Relaxed point defects in AsSe2 (C2)

Each is one defect in a periodic cell, named by the atoms that it adds and removes. Nearby atoms may have rearranged, and its site needn't be the most stable one. Unless it was free, the lattice is the bulk crystal's, which may come from another functional.

One interstitial H atom (As16HSe32, charge +1), loosely relaxed in r2SCAN+rVV10:
49
Lattice="-7.7245 -6.2494 0.0329 1.0804 -6.2494 9.8691 -6.6441 4.1662 9.9021" pbc="T T T"
Se -6.905 -4.599 3.469
Se -4.298 -2.611 4.237
As -8.606 -6.169 4.354
As -5.752 -8.278 5.507
As -5.758 -4.105 5.52
Se -2.333 -2.519 5.549
As -5.771 0.033 5.518
Se -10.061 -4.647 5.615
Se -7.463 -6.706 6.399
Se -7.448 -2.53 6.423
H -11.783 -3.815 8.071
Se -3.104 -4.995 8.421
Se -10.673 -2.921 8.421
Se -3.198 -0.996 8.412
Se -5.64 -7.043 9.19
As -1.36 -6.572 9.24
As -1.464 -2.567 9.212
Se -5.695 0.943 9.161
Se -5.73 -3.02 9.338
As -9.116 -0.188 9.299
As -8.897 -5.008 9.496
Se -7.606 -11.314 10.548
As -4.197 -8.599 10.471
Se -7.653 -7.188 10.498
As -4.187 -4.528 10.527
As -11.926 -2.373 10.452
As -4.255 -0.497 10.525
Se -7.61 1.261 10.529
Se -7.613 -3.366 10.728
Se -2.429 -7.103 11.329
Se -10.235 -0.85 11.319
Se -10.267 -5.149 11.429
Se -2.462 -2.951 11.359
Se -5.84 -6.683 13.336
Se -13.542 -4.617 13.362
Se -5.818 -2.538 13.386
Se -3.23 -4.682 14.148
Se -10.934 -2.623 14.131
Se -10.958 -6.839 14.196
As -7.529 0.08 14.241
As -7.537 -8.247 14.259
As -7.541 -4.097 14.26
Se -8.979 -6.688 15.482
Se -8.989 -2.536 15.474
As -4.711 -2.046 15.456
Se -6.4 -4.648 16.308
Se -6.405 -0.431 16.303
Se -9.75 -4.932 18.28
Se -12.308 -7.098 19.09

One interstitial H atom (As16HSe32, charge -1), loosely relaxed in r2SCAN+rVV10:
49
Lattice="-7.7245 -6.2494 0.0329 1.0804 -6.2494 9.8691 -6.6441 4.1662 9.9021" pbc="T T T"
H -2.113 -2.81 2.071
Se -6.868 -4.601 3.539
Se -4.272 -2.562 4.342
As -8.564 -6.184 4.411
Se -2.232 -2.666 5.547
As -5.708 -8.316 5.58
As -5.745 -4.075 5.597
Se -9.986 -4.669 5.703
As -5.747 0.065 5.778
Se -7.399 -6.735 6.45
Se -7.457 -2.504 6.465
Se -2.918 -1.028 8.272
Se -3.028 -5.078 8.406
Se -10.637 -2.653 8.357
Se -5.485 1.077 8.582
Se -5.623 -2.908 9.122
Se -5.708 -7.154 9.24
As -9.087 -4.419 9.198
Se -5.717 -11.23 9.281
As -9.032 -8.795 9.343
As -1.38 -6.669 9.406
As -9.094 -0.316 9.52
As -4.287 -0.266 10.089
As -4.207 -4.488 10.424
As -11.943 -2.494 10.355
As -4.256 -8.615 10.541
Se -7.537 -3.084 10.534
Se -7.663 -7.187 10.585
Se -7.588 -11.469 10.713
Se -7.686 1.157 10.946
Se -10.273 -4.949 11.185
Se -2.515 -2.961 11.338
Se -2.656 -6.911 11.418
Se -10.333 -0.962 11.46
Se -5.713 -2.591 13.305
Se -5.736 -6.696 13.409
Se -13.445 -4.617 13.402
Se -10.888 -6.862 14.111
As -7.47 -4.127 14.143
As -7.456 -8.207 14.234
Se -10.914 -2.647 14.189
As -7.414 0 14.168
Se -3.179 -4.736 14.288
Se -8.938 -6.628 15.42
Se -8.898 -2.553 15.413
As -4.612 -2.1 15.384
Se -6.448 -4.606 16.267
Se -6.328 -0.508 16.256
Se -9.725 -5.021 18.429

One interstitial H atom (As16HSe32, atomic moments summing to 0.7 μB), loosely relaxed in r2SCAN+rVV10:
49
Lattice="-7.7245 -6.2494 0.0329 1.0804 -6.2494 9.8691 -6.6441 4.1662 9.9021" pbc="T T T"
H -2.091 -2.621 1.76
Se -6.86 -4.608 3.516
Se -4.265 -2.612 4.295
As -8.561 -6.176 4.393
As -5.73 -8.299 5.576
Se -10.005 -4.632 5.634
As -5.731 -4.105 5.573
Se -2.261 -2.606 5.555
As -5.733 0.05 5.605
Se -7.423 -6.712 6.444
Se -7.445 -2.527 6.441
Se -2.904 -0.996 8.299
Se -3.042 -5.038 8.411
Se -10.773 -2.909 8.415
Se -5.203 1.327 8.659
Se -5.688 -7.159 9.232
Se -5.65 -2.947 9.154
Se -5.717 -11.279 9.305
As -9.043 -4.538 9.292
As -9.031 -8.786 9.363
As -1.401 -6.646 9.35
As -9.148 -0.342 9.451
As -4.184 -0.225 10.171
As -4.199 -4.472 10.447
As -4.264 -8.642 10.532
As -11.984 -2.492 10.48
Se -7.636 -7.17 10.587
Se -7.567 -3.065 10.554
Se -7.616 -11.501 10.707
Se -7.646 1.055 10.792
Se -10.217 -5.009 11.305
Se -2.618 -6.984 11.394
Se -2.527 -2.911 11.357
Se -10.3 -0.978 11.433
Se -5.763 -2.555 13.346
Se -5.78 -6.684 13.375
Se -13.476 -4.631 13.405
As -7.488 -8.241 14.244
Se -10.902 -6.801 14.17
Se -3.181 -4.711 14.184
As -7.497 -4.102 14.222
Se -10.914 -2.639 14.201
As -7.456 0.022 14.217
As -4.634 -2.057 15.41
Se -8.942 -6.701 15.49
Se -8.93 -2.558 15.483
Se -6.378 -4.614 16.287
Se -6.345 -0.484 16.293
Se -9.758 -5.048 18.402
